Relaxed structures: PtSn4 with Co on 2 of 4 Pt sites and Bi on 8 of 16 Sn sites

The cell and atoms relaxed within their starting symmetry. The learned potential PET-MAD chose the sites of any additives.

The crystal (Bi4CoPtSn4), relaxed in r2SCAN:
{"group": "P2", "cell": {"a": 6.504, "b": 6.519, "c": 6.677, "beta": 116.44}, "sites": [["Bi", "2e", 0.2256, 0.3268, 0.2486], ["Bi", "2e", 0.2848, 0.1568, 0.7466], ["Co", "1d", 0.5, 0.9925, 0.5], ["Pt", "1b", 0, 0.5159, 0.5], ["Sn", "2e", 0.0804, 0.8288, 0.256], ["Sn", "2e", 0.4398, 0.6835, 0.7477]]}
